Relaxed structures from a DFT study of these cases:
- bis(ethylcyclopentadienyl)ruthenium adsorbed on a full inhibitor layer of (dimethylamino)trimethylsilane (bound by SiMe3(NMe2) + H* → SiC3H9* + C2H7N; 2.8 per nm²) on Cu2O(100) with 5.6 bridging OH per nm² (a model of copper's native oxide)
- the reaction Ru(EtCp)2 → C14H17Ru* + H* (by C-H scission, and then H2O leaves to the gas; Ru(EtCp)2 = bis(ethylcyclopentadienyl)ruthenium) at a full inhibitor layer of (dimethylamino)trimethylsilane (bound by SiMe3(NMe2) + H* → SiC3H9* + C2H7N; 2.8 per nm²) on Cu2O(100) with 5.6 bridging OH per nm² (a model of copper's native oxide)
- the reaction O-[C3H9Si]* + Ru(EtCp)2 → O-Ru(EtCp)* + [C3H9Si]EtCp (Ru(EtCp)2 = bis(ethylcyclopentadienyl)ruthenium) at a full inhibitor layer of (dimethylamino)trimethylsilane (bound by SiMe3(NMe2) + H* → SiC3H9* + C2H7N; 2.8 per nm²) on Cu2O(100) with 5.6 bridging OH per nm² (a model of copper's native oxide)
- bis(ethylcyclopentadienyl)ruthenium adsorbed on a full inhibitor layer of (dimethylamino)trimethylsilane (bound by SiMe3(NMe2) + H* → SiC3H9* + C2H7N; 2.8 per nm²), less one molecule per cell, on Cu2O(100) with 5.6 bridging OH per nm² (a model of copper's native oxide)
- the reaction Ru(EtCp)2 → C14H17Ru* + H* (by C-H scission, and then H2O leaves to the gas; Ru(EtCp)2 = bis(ethylcyclopentadienyl)ruthenium) at a full inhibitor layer of (dimethylamino)trimethylsilane (bound by SiMe3(NMe2) + H* → SiC3H9* + C2H7N; 2.8 per nm²), less one molecule per cell, on Cu2O(100) with 5.6 bridging OH per nm² (a model of copper's native oxide)
- the reaction O-[C3H9Si]* + Ru(EtCp)2 → O-Ru(EtCp)* + [C3H9Si]EtCp (Ru(EtCp)2 = bis(ethylcyclopentadienyl)ruthenium) at a full inhibitor layer of (dimethylamino)trimethylsilane (bound by SiMe3(NMe2) + H* → SiC3H9* + C2H7N; 2.8 per nm²), less one molecule per cell, on Cu2O(100) with 5.6 bridging OH per nm² (a model of copper's native oxide)

They can include metastable forms and reference structures, such as a clean host or a free molecule. Learned potentials proposed many of the starting structures, and made any amorphous part.

A slab (C26Cu64H64O39RuSi4), relaxed in r2SCAN+rVV10 with the first 56 atoms held:
198
Lattice="11.9648 0 0 0 11.9648 0 0 0 32.5" pbc="T T F"
H 2.984 0.804 6.008
H 8.967 0.816 6.012
H 5.975 3.802 6.002
H 11.955 3.81 6.005
H 2.991 6.791 6.003
H 8.97 6.787 6
H 5.982 9.79 6.003
H 11.963 9.783 6.015
O 5.976 2.989 6.521
O 11.957 2.994 6.521
O 2.989 5.976 6.522
O 8.971 5.975 6.521
O 5.98 8.975 6.521
O 11.962 8.967 6.53
O 2.984 11.954 6.526
O 8.966 11.963 6.525
Cu 1.565 0.014 7.71
Cu 4.402 0.014 7.711
Cu 7.549 0.019 7.711
Cu 10.384 0.017 7.71
Cu 1.411 3.013 7.706
Cu 4.558 3.011 7.706
Cu 7.394 3.013 7.707
Cu 10.54 3.014 7.707
Cu 1.57 6.001 7.707
Cu 4.406 5.999 7.708
Cu 7.552 5.999 7.706
Cu 10.388 6.001 7.708
Cu 1.416 8.988 7.714
Cu 4.563 8.997 7.707
Cu 7.397 8.995 7.708
Cu 10.542 8.988 7.713
O 5.975 0.001 8.656
O 2.984 2.989 8.651
O 8.967 2.991 8.653
O 5.98 5.982 8.652
O 11.962 5.983 8.652
O 2.992 8.972 8.655
O 8.968 8.971 8.656
O 11.957 11.963 8.655
Cu 2.983 1.487 9.713
Cu 5.978 1.505 9.71
Cu 8.969 1.488 9.714
Cu 11.959 1.503 9.708
Cu 2.985 4.491 9.708
Cu 5.98 4.481 9.716
Cu 8.97 4.493 9.71
Cu 11.96 4.482 9.714
Cu 2.989 7.469 9.715
Cu 5.978 7.486 9.708
Cu 8.969 7.469 9.718
Cu 11.961 7.485 9.71
Cu 2.986 10.476 9.71
Cu 5.977 10.463 9.717
Cu 8.969 10.476 9.71
Cu 11.958 10.46 9.715
O 8.902 0.005 10.793
O 6.134 2.989 10.783
O 11.914 2.986 10.784
O 2.985 5.975 10.786
O 8.748 5.982 10.771
O 0.011 8.969 10.79
O 6.109 8.974 10.798
O 3.002 11.96 10.797
Cu 1.384 5.952 11.719
Cu 1.521 2.943 11.753
Cu 4.605 2.952 11.78
Cu 10.269 5.993 11.789
Cu 1.556 8.978 11.803
Cu 1.46 11.926 11.822
Cu 10.375 0.027 11.883
Cu 7.569 3.106 11.939
Cu 10.454 3.07 11.915
Cu 7.275 6.048 11.891
Cu 4.425 6.055 11.94
Cu 4.635 8.938 11.891
Cu 7.601 9.117 11.901
Cu 10.482 9.092 11.87
Cu 4.499 11.871 11.878
Cu 7.447 11.877 11.902
O 3.072 2.893 12.765
O 11.815 5.931 12.753
O 3.079 8.922 12.863
O 11.909 11.938 12.885
O 9.065 9.387 12.958
O 5.976 11.765 12.993
O 9.024 3.163 13.069
O 5.862 6.184 13.078
Cu 8.669 1.301 13.454
Cu 2.757 4.475 13.642
Cu 0.314 1.614 13.674
Cu 2.619 7.332 13.671
Cu 11.903 7.497 13.718
Cu 3 1.343 13.756
Cu 6.023 1.461 13.795
Cu 0.024 4.392 13.756
Cu 5.884 4.487 13.821
Cu 8.736 4.798 13.841
Cu 8.927 7.769 13.771
Cu 6.403 7.884 13.794
Cu 0.159 10.346 13.789
Cu 2.969 10.481 13.818
Cu 6.235 10.361 14.159
O 2.184 5.861 14.72
H 10.293 0.785 14.806
O 0.25 2.993 14.937
O 5.797 2.951 14.868
O 8.47 6.322 14.854
O 0.199 8.882 14.908
O 2.958 11.915 14.981
H 4.176 7.264 15.326
H 9.048 1.956 15.426
O 6.605 9.105 15.485
H 3.789 11.916 15.475
H 2.669 5.875 15.553
C 9.951 1.373 15.677
H 5.501 6.165 15.73
H 8.974 6.348 15.676
C 4.855 6.952 16.129
Si 11.293 2.576 16.248
H 2.919 3.14 16.155
H 9.753 4.511 16.274
H 9.656 0.652 16.437
H 5.923 0.44 16.489
Si 5.383 2.906 16.475
H 10.473 6.967 16.546
Cu 7.607 10.403 16.529
H 9.587 8.517 16.627
Si 0.106 8.779 16.553
H 3.615 4.665 16.732
H 3.839 9.942 16.734
C 3.675 3.583 16.812
H 2.427 7.958 16.847
Si 5.783 8.411 16.788
H 1.229 10.927 16.81
H 4.258 6.536 16.946
H 11.438 11.137 16.896
H 4.258 0.792 17.043
C 10.493 4.098 16.966
H 1.26 6.631 17.001
C 10.455 7.962 17
C 5.296 1.135 17.063
H 1.205 1.191 17.097
H 7.674 3.556 17.147
H 6.607 4.949 17.18
H 11.25 4.862 17.163
C 1.449 7.68 17.241
C 0.303 10.499 17.208
C 6.667 3.884 17.413
C 0.462 1.858 17.537
C 4.566 9.63 17.491
H 7.748 7.16 17.623
H 3.404 3.317 17.84
H 7.757 1.507 17.873
H 9.986 3.874 17.909
H 5.089 10.515 17.857
C 8.407 11.326 17.942
H 0.992 2.675 18.032
H 5.63 1.043 18.1
C 6.976 7.786 18.076
H 10.339 7.816 18.077
H 11.868 1.302 18.294
H 1.489 7.775 18.331
H 4.009 9.195 18.326
H 0.351 10.532 18.298
C 8.34 0.74 18.355
H 6.552 3.768 18.494
H 7.462 8.59 18.634
H 6.428 7.16 18.789
H 9.605 9.683 18.896
C 9.315 10.724 18.886
C 9.214 0.975 19.463
H 4.725 11.519 19.721
C 9.827 11.694 19.808
H 9.371 1.921 19.961
Ru 7.667 11.545 20.061
H 5.92 9.197 20.371
H 11.865 11.496 20.352
C 5.507 11.393 20.453
C 6.136 10.16 20.807
C 10.882 11.446 20.84
H 8.89 8.521 20.872
H 5.793 1.502 21.244
H 10.781 10.419 21.207
C 6.065 0.458 21.264
H 7.459 7.647 21.409
H 11.038 1.481 21.669
C 8.331 8.206 21.754
C 7.087 10.416 21.846
C 10.868 0.458 22.009
C 7.037 11.821 22.121
H 8.951 7.524 22.337
H 9.906 0.433 22.52
C 7.921 9.416 22.584
H 11.651 0.215 22.729
H 7.626 0.368 22.867
H 8.813 9.923 22.966
H 7.365 9.077 23.467

A slab (C23Cu64H58O40RuSi3), relaxed in r2SCAN+rVV10 with the first 56 atoms held:
189
Lattice="11.9648 0 0 0 11.9648 0 0 0 30" pbc="T T F"
H 2.984 0.804 6.008
H 8.967 0.816 6.012
H 5.975 3.802 6.002
H 11.955 3.81 6.005
H 2.991 6.791 6.003
H 8.97 6.787 6
H 5.982 9.79 6.003
H 11.963 9.783 6.015
O 5.976 2.989 6.521
O 11.957 2.994 6.521
O 2.989 5.976 6.522
O 8.971 5.975 6.521
O 5.98 8.975 6.521
O 11.962 8.967 6.53
O 2.984 11.954 6.526
O 8.966 11.963 6.525
Cu 1.565 0.014 7.71
Cu 4.402 0.014 7.711
Cu 7.549 0.019 7.712
Cu 10.384 0.017 7.71
Cu 1.411 3.013 7.706
Cu 4.558 3.011 7.706
Cu 7.394 3.013 7.707
Cu 10.54 3.014 7.707
Cu 1.57 6.001 7.707
Cu 4.406 5.999 7.709
Cu 7.552 5.999 7.706
Cu 10.388 6.001 7.708
Cu 1.416 8.988 7.714
Cu 4.563 8.997 7.707
Cu 7.397 8.995 7.708
Cu 10.542 8.988 7.713
O 5.975 0.001 8.656
O 2.984 2.989 8.651
O 8.967 2.991 8.653
O 5.98 5.982 8.652
O 11.962 5.983 8.652
O 2.992 8.972 8.655
O 8.968 8.971 8.656
O 11.957 11.963 8.655
Cu 2.983 1.487 9.713
Cu 5.978 1.505 9.71
Cu 8.969 1.488 9.714
Cu 11.959 1.503 9.708
Cu 2.985 4.491 9.708
Cu 5.98 4.481 9.716
Cu 8.97 4.493 9.71
Cu 11.96 4.482 9.714
Cu 2.989 7.469 9.715
Cu 5.978 7.486 9.708
Cu 8.969 7.469 9.718
Cu 11.961 7.485 9.71
Cu 2.986 10.476 9.71
Cu 5.977 10.463 9.717
Cu 8.969 10.476 9.71
Cu 11.958 10.46 9.715
O 3.06 -0.001 10.785
O 5.933 2.991 10.792
O 11.939 2.99 10.787
O 3.021 5.977 10.79
O 9.013 5.977 10.796
O 5.91 8.971 10.792
O 11.96 8.971 10.792
O 8.958 11.96 10.785
Cu 1.569 0.02 11.85
Cu 10.478 0.006 11.822
Cu 10.422 2.993 11.829
Cu 10.442 8.93 11.829
Cu 4.536 0.006 11.885
Cu 1.457 3.015 11.87
Cu 4.454 3.022 11.884
Cu 7.426 3.001 11.856
Cu 1.552 5.99 11.889
Cu 4.505 5.983 11.879
Cu 7.527 5.977 11.883
Cu 10.518 5.982 11.868
Cu 7.402 8.921 11.856
Cu 1.47 8.979 11.884
Cu 4.429 8.966 11.887
Cu 7.482 11.948 11.879
O 0.04 0.034 12.854
O 8.927 2.995 12.903
O 2.948 3.055 12.94
O 0.057 6.007 12.95
O 6.016 5.989 12.933
O 8.927 8.853 12.87
O 2.943 8.975 12.976
O 6.015 11.956 12.984
Cu 8.954 1.375 13.781
Cu 11.812 1.571 13.83
Cu 8.98 10.443 13.776
Cu 11.897 10.434 13.796
Cu 3.092 10.595 13.846
Cu 3.084 1.485 13.873
Cu 6.043 1.576 13.921
Cu 6.029 4.415 13.879
Cu 11.848 4.421 13.859
Cu 3.004 4.604 13.922
Cu 9.059 4.558 13.865
Cu 9.096 7.314 13.861
Cu 3.014 7.392 13.915
Cu 5.891 7.524 13.927
Cu 11.929 7.588 13.881
Cu 5.906 10.33 13.852
O 8.943 11.877 14.928
O 3.194 0.059 15.037
O 11.553 2.984 14.972
O 11.794 9.047 14.997
O 6.05 3.013 15.076
O 9.184 5.938 15.1
O 3.032 5.995 15.145
O 5.761 8.943 15.082
H 4.084 0.063 15.416
H 10.063 5.918 15.503
H 9.743 11.902 15.468
H 3.896 5.988 15.577
H 0.219 2.974 15.708
H 9.029 2.76 16.232
H 8.654 9.259 16.189
H 2.543 8.549 16.442
H 6.455 11.589 16.387
H 7.362 5.484 16.473
H 2.384 10.313 16.453
H 2.86 3.081 16.649
Si 6.58 3.13 16.644
H 8.19 7.62 16.649
Si 0.17 9.213 16.605
H 8.204 1.266 16.693
Si 6.229 9.128 16.659
H 11.582 11.626 16.675
C 8.25 2.34 16.879
C 8.021 8.677 16.867
C 2 9.387 16.89
H 5.66 5.393 16.974
H 0.019 6.803 16.985
C 6.647 4.936 17.091
C 5.962 10.919 17.1
H 4.891 11.141 17.123
C 1.92 3.017 17.178
H 1.257 5.146 17.242
H 4.481 7.433 17.239
H 10.183 10.653 17.196
C 11.271 10.743 17.244
H 4.859 1.444 17.292
H 10.435 7.569 17.367
H 1.697 0.822 17.545
C 1.06 4.116 17.499
C 11.518 7.676 17.452
C 1.299 1.82 17.652
C 5.352 2.291 17.771
H 9.968 4.453 17.751
C 5.173 8.071 17.793
H 8.563 2.488 17.916
H 8.352 8.871 17.892
H 2.227 9.395 17.96
H 4.568 2.977 18.094
H 6.937 5.063 18.14
H 6.355 11.152 18.094
C 11.862 3.607 18.17
C 0.055 2.184 18.258
H 11.541 10.93 18.288
H 5.786 7.426 18.424
H 4.562 8.7 18.443
H 11.784 7.66 18.512
C 10.674 4.414 18.592
H 11.312 1.498 18.698
H 5.854 1.911 18.665
H 10.996 5.443 18.762
H 2.283 6.498 18.94
Ru 1.679 3.147 19.346
H 9.659 2.854 19.728
C 9.959 3.898 19.833
H 4.21 4.483 19.941
C 2.535 6.85 19.943
H 9.059 4.484 20.031
H 3.621 6.822 20.04
H 2.227 7.894 20.027
H 4.083 1.821 20.337
C 3.399 3.953 20.418
C 3.337 2.541 20.632
H 10.61 3.964 20.704
C 2.205 4.545 20.944
H 0.771 6.102 20.939
C 1.859 6 21.009
C 2.107 2.25 21.292
C 1.414 3.482 21.485
H 1.763 1.272 21.594
H 0.459 3.601 21.973
H 2.134 6.38 22.001

A slab (C23Cu64H58O40RuSi3), relaxed in r2SCAN+rVV10 with the first 56 atoms held:
189
Lattice="11.9648 0 0 0 11.9648 0 0 0 30" pbc="T T F"
H 2.984 0.804 6.008
H 8.967 0.816 6.012
H 5.975 3.802 6.002
H 11.955 3.81 6.005
H 2.991 6.791 6.003
H 8.97 6.787 6
H 5.982 9.79 6.003
H 11.963 9.783 6.015
O 5.976 2.989 6.521
O 11.957 2.994 6.521
O 2.989 5.976 6.522
O 8.971 5.975 6.521
O 5.98 8.975 6.521
O 11.962 8.967 6.53
O 2.984 11.954 6.526
O 8.966 11.963 6.525
Cu 1.565 0.014 7.71
Cu 4.402 0.014 7.711
Cu 7.549 0.019 7.712
Cu 10.384 0.017 7.71
Cu 1.411 3.013 7.706
Cu 4.558 3.011 7.706
Cu 7.394 3.013 7.707
Cu 10.54 3.014 7.707
Cu 1.57 6.001 7.707
Cu 4.406 5.999 7.709
Cu 7.552 5.999 7.706
Cu 10.388 6.001 7.708
Cu 1.416 8.988 7.714
Cu 4.563 8.997 7.707
Cu 7.397 8.995 7.708
Cu 10.542 8.988 7.713
O 5.975 0.001 8.656
O 2.984 2.989 8.651
O 8.967 2.991 8.653
O 5.98 5.982 8.652
O 11.962 5.983 8.652
O 2.992 8.972 8.655
O 8.968 8.971 8.656
O 11.957 11.963 8.655
Cu 2.983 1.487 9.713
Cu 5.978 1.505 9.71
Cu 8.969 1.488 9.714
Cu 11.959 1.503 9.708
Cu 2.985 4.491 9.708
Cu 5.98 4.481 9.716
Cu 8.97 4.493 9.71
Cu 11.96 4.482 9.714
Cu 2.989 7.469 9.715
Cu 5.978 7.486 9.708
Cu 8.969 7.469 9.718
Cu 11.961 7.485 9.71
Cu 2.986 10.476 9.71
Cu 5.977 10.463 9.717
Cu 8.969 10.476 9.71
Cu 11.958 10.46 9.715
O 3.061 -0.001 10.788
O 5.933 2.991 10.792
O 11.963 2.989 10.786
O 3.035 5.977 10.787
O 9.006 5.978 10.792
O 5.914 8.971 10.793
O 11.936 8.969 10.791
O 8.945 11.961 10.789
Cu 1.567 0.001 11.85
Cu 7.433 2.982 11.847
Cu 10.441 2.969 11.817
Cu 10.419 8.96 11.832
Cu 10.464 11.957 11.832
Cu 4.527 0.016 11.903
Cu 1.477 2.996 11.876
Cu 4.465 3.002 11.898
Cu 1.562 5.97 11.881
Cu 4.524 5.986 11.87
Cu 7.522 5.987 11.879
Cu 10.515 5.966 11.856
Cu 1.451 8.978 11.874
Cu 4.428 8.981 11.881
Cu 7.396 8.96 11.873
Cu 7.475 11.957 11.897
O 8.943 2.954 12.881
O 0.06 5.956 12.927
O 6.023 6 12.941
O 8.917 8.941 12.895
O 0.036 11.954 12.853
O 6.005 0.009 13.004
O 2.961 3.012 12.957
O 2.93 8.997 12.955
Cu 8.951 1.369 13.821
Cu 11.846 1.521 13.838
Cu 6.065 4.39 13.841
Cu 11.841 4.375 13.842
Cu 9.034 4.547 13.8
Cu 9.057 7.362 13.827
Cu 11.896 7.545 13.837
Cu 11.87 10.403 13.814
Cu 8.967 10.517 13.834
Cu 3.045 1.447 13.905
Cu 3.098 4.581 13.896
Cu 3.064 7.409 13.875
Cu 5.883 7.556 13.913
Cu 5.87 10.351 13.874
Cu 3.063 10.591 13.869
Cu 6.1 1.575 13.968
O 11.582 2.938 14.966
O 9.108 5.944 15.018
O 11.732 8.987 14.971
O 8.928 11.924 15.03
O 3.127 0.032 15.088
O 6.155 3.026 15.097
O 3.171 6.002 15.082
O 5.709 8.958 15.094
H 4.008 0.044 15.487
H 9.965 5.925 15.465
H 4.052 6.016 15.479
H 9.749 11.943 15.541
H 0.236 2.966 15.711
H 9.211 3.244 16.101
H 8.599 9.14 16.139
H 6.924 5.77 16.156
H 6.584 11.581 16.421
H 2.323 10.038 16.456
Si 6.74 3.328 16.62
H 1.648 5.008 16.584
H 2.395 8.273 16.559
Si 0.056 9.033 16.597
H 8.093 7.541 16.677
Si 6.191 9.134 16.669
H 8.619 1.738 16.806
H 3.06 2.733 16.806
C 8.522 2.826 16.84
H 11.883 6.601 16.763
C 6.485 5.146 16.938
C 7.966 8.609 16.859
C 1.88 9.161 16.936
H 11.532 11.443 16.904
H 5.41 5.345 16.999
H 10.051 10.469 17.076
C 6.022 10.939 17.107
H 4.966 11.228 17.099
C 1.356 4.146 17.168
H 10.324 7.318 17.231
C 2.118 2.937 17.297
H 4.5 7.399 17.31
C 11.408 7.422 17.31
C 11.118 10.51 17.303
H 1.943 0.09 17.525
H 5.416 1.427 17.477
H 8.861 3.158 17.828
C 5.093 8.153 17.829
C 5.717 2.399 17.868
C 0.157 3.985 17.938
H 6.921 5.454 17.893
H 8.335 8.832 17.864
H 11.324 4.706 18.027
H 2.073 9.23 18.011
C 1.404 2.031 18.149
H 4.813 2.95 18.135
H 6.39 11.135 18.119
H 4.392 8.815 18.341
H 11.686 7.309 18.361
H 11.22 10.552 18.391
C 1.773 0.613 18.472
C 0.193 2.689 18.535
H 5.69 7.641 18.588
H 6.283 2.216 18.786
H 0.908 0.137 18.939
H 3.871 0.911 18.957
H 11.391 2.259 19.164
Ru 1.883 3.885 19.251
H 4.348 5.448 19.28
C 2.988 0.43 19.376
H 3.209 11.333 19.509
C 3.58 5.064 19.935
H 2.067 6.71 19.933
H 11.111 5.708 20.147
C 2.367 5.735 20.287
H 2.804 0.872 20.357
H 4.377 3.064 20.549
C 3.595 3.805 20.609
H 11.85 7.109 20.923
C 11.377 6.143 21.111
C 1.623 4.893 21.177
C 2.393 3.701 21.367
H 10.46 6.329 21.671
C 0.341 5.213 21.879
H 2.104 2.869 21.992
H 11.789 4.275 22.102
H 0.582 5.664 22.85

A slab (C23Cu64H58O40RuSi3), relaxed in r2SCAN+rVV10 with the first 56 atoms held:
189
Lattice="11.9648 0 0 0 11.9648 0 0 0 30" pbc="T T F"
H 2.984 0.804 6.008
H 8.967 0.816 6.012
H 5.975 3.802 6.002
H 11.955 3.81 6.005
H 2.991 6.791 6.003
H 8.97 6.787 6
H 5.982 9.79 6.003
H 11.963 9.783 6.015
O 5.976 2.989 6.521
O 11.957 2.994 6.521
O 2.989 5.976 6.522
O 8.971 5.975 6.521
O 5.98 8.975 6.521
O 11.962 8.967 6.53
O 2.984 11.954 6.526
O 8.966 11.963 6.525
Cu 1.565 0.014 7.71
Cu 4.402 0.014 7.711
Cu 7.549 0.019 7.712
Cu 10.384 0.017 7.71
Cu 1.411 3.013 7.706
Cu 4.558 3.011 7.706
Cu 7.394 3.013 7.707
Cu 10.54 3.014 7.707
Cu 1.57 6.001 7.707
Cu 4.406 5.999 7.709
Cu 7.552 5.999 7.706
Cu 10.388 6.001 7.708
Cu 1.416 8.988 7.714
Cu 4.563 8.997 7.707
Cu 7.397 8.995 7.708
Cu 10.542 8.988 7.713
O 5.975 0.001 8.656
O 2.984 2.989 8.651
O 8.967 2.991 8.653
O 5.98 5.982 8.652
O 11.962 5.983 8.652
O 2.992 8.972 8.655
O 8.968 8.971 8.656
O 11.957 11.963 8.655
Cu 2.983 1.487 9.713
Cu 5.978 1.505 9.71
Cu 8.969 1.488 9.714
Cu 11.959 1.503 9.708
Cu 2.985 4.491 9.708
Cu 5.98 4.481 9.716
Cu 8.97 4.493 9.71
Cu 11.96 4.482 9.714
Cu 2.989 7.469 9.715
Cu 5.978 7.486 9.708
Cu 8.969 7.469 9.718
Cu 11.961 7.485 9.71
Cu 2.986 10.476 9.71
Cu 5.977 10.463 9.717
Cu 8.969 10.476 9.71
Cu 11.958 10.46 9.715
O 3.063 -0.001 10.785
O 5.934 2.99 10.792
O 11.939 2.99 10.787
O 3.025 5.978 10.79
O 9.006 5.977 10.796
O 0.001 8.972 10.792
O 5.91 8.97 10.792
O 8.95 11.96 10.785
Cu 1.57 0.019 11.846
Cu 10.472 0.002 11.819
Cu 10.42 2.992 11.826
Cu 10.446 8.932 11.827
Cu 4.537 0.008 11.89
Cu 1.459 3.015 11.869
Cu 4.458 3.023 11.886
Cu 7.425 2.998 11.859
Cu 1.553 5.992 11.885
Cu 4.507 5.975 11.882
Cu 7.523 5.97 11.887
Cu 10.515 5.982 11.862
Cu 7.402 8.919 11.857
Cu 1.477 8.978 11.885
Cu 4.433 8.963 11.891
Cu 7.475 11.949 11.881
O 0.037 0.029 12.845
O 8.928 2.992 12.903
O 2.95 3.058 12.938
O 0.056 6.009 12.942
O 6.014 5.971 12.94
O 8.93 8.854 12.866
O 2.948 8.972 12.981
O 6.013 11.957 12.992
Cu 8.952 1.371 13.781
Cu 11.813 1.565 13.822
Cu 11.859 4.42 13.848
Cu 5.894 10.324 13.849
Cu 8.98 10.443 13.774
Cu 11.913 10.433 13.795
Cu 3.08 1.487 13.869
Cu 6.045 1.574 13.937
Cu 6.025 4.397 13.888
Cu 2.978 4.603 13.928
Cu 9.077 4.557 13.859
Cu 9.116 7.317 13.855
Cu 2.993 7.39 13.925
Cu 5.877 7.509 13.928
Cu 11.95 7.588 13.88
Cu 3.092 10.592 13.852
O 8.932 11.874 14.927
O 3.186 0.063 15.035
O 11.557 2.982 14.959
O 11.826 9.047 14.997
O 6.051 3.004 15.098
O 9.224 5.939 15.09
O 5.746 8.933 15.077
O 2.989 5.993 15.154
H 4.071 0.073 15.425
H 10.11 5.917 15.477
H 9.726 11.897 15.476
H 3.846 5.98 15.6
H 0.218 2.969 15.699
H 9.061 2.763 16.205
H 8.64 9.224 16.16
H 7.387 5.504 16.407
H 6.456 11.575 16.374
H 2.568 8.637 16.476
H 2.35 10.393 16.505
H 2.839 2.919 16.634
Si 0.172 9.22 16.61
H 8.232 1.282 16.702
Si 6.618 3.152 16.651
H 8.177 7.596 16.658
Si 6.219 9.115 16.652
H 11.51 11.615 16.677
C 8.289 2.36 16.869
C 8.011 8.658 16.856
C 1.99 9.45 16.926
H 5.703 5.42 16.968
H 0.115 6.807 17.016
C 6.695 4.967 17.06
C 5.962 10.91 17.09
H 4.89 11.133 17.112
C 1.903 2.898 17.172
H 1.314 5.05 17.212
H 4.484 7.411 17.238
H 10.132 10.597 17.168
C 11.215 10.721 17.237
H 10.481 7.508 17.316
C 11.554 7.664 17.447
H 5.059 1.385 17.473
C 1.085 4.031 17.485
H 1.6 0.718 17.558
C 1.239 1.73 17.659
C 5.423 2.348 17.831
H 10.008 4.487 17.751
C 5.159 8.068 17.791
H 8.62 2.521 17.898
H 8.354 8.872 17.873
H 4.552 2.977 18.023
H 2.199 9.451 18
H 7.022 5.118 18.095
H 6.356 11.146 18.083
C 11.872 3.571 18.165
C 0.013 2.145 18.266
H 11.459 10.913 18.287
H 5.771 7.44 18.441
H 4.531 8.7 18.422
H 11.769 7.676 18.519
C 10.719 4.426 18.587
H 11.244 1.49 18.71
H 11.082 5.443 18.745
H 5.92 2.171 18.791
H 2.279 6.404 18.954
Ru 1.676 3.059 19.342
H 9.64 2.922 19.741
C 9.992 3.951 19.838
H 4.218 4.382 19.939
H 9.124 4.58 20.041
H 3.633 6.718 20.039
C 2.545 6.751 19.955
H 2.244 7.796 20.047
H 4.087 1.72 20.314
C 3.407 3.851 20.413
C 3.342 2.438 20.615
H 10.656 3.989 20.702
C 2.218 4.442 20.95
C 1.878 5.898 21.025
H 0.79 6.004 20.965
C 2.116 2.146 21.28
C 1.428 3.378 21.488
H 1.773 1.168 21.581
H 0.477 3.496 21.985
H 2.165 6.273 22.015
